Relaxed crystal structures

LuO(OH) (P21/m), relaxed in HSE06:
{"group": "P2_1/m", "cell": {"a": 4.253, "b": 3.563, "c": 5.855, "beta": 109.31}, "sites": [["Lu", "2e", 0.1678, 0.25, 0.3125], ["O", "2e", 0.7328, 0.25, 0.4471], ["O", "2e", 0.7526, 0.25, 0.9377], ["H", "2e", 0.5214, 0.25, 0.9225]]}

LuAgO2 (R-3m), relaxed in HSE06:
{"group": "R-3m", "cell": {"a": 3.427, "c": 18.662}, "sites": [["Ag", "3a", 0, 0, 0], ["Lu", "3b", 0, 0, 0.5], ["O", "6c", 0, 0, 0.1107]]}
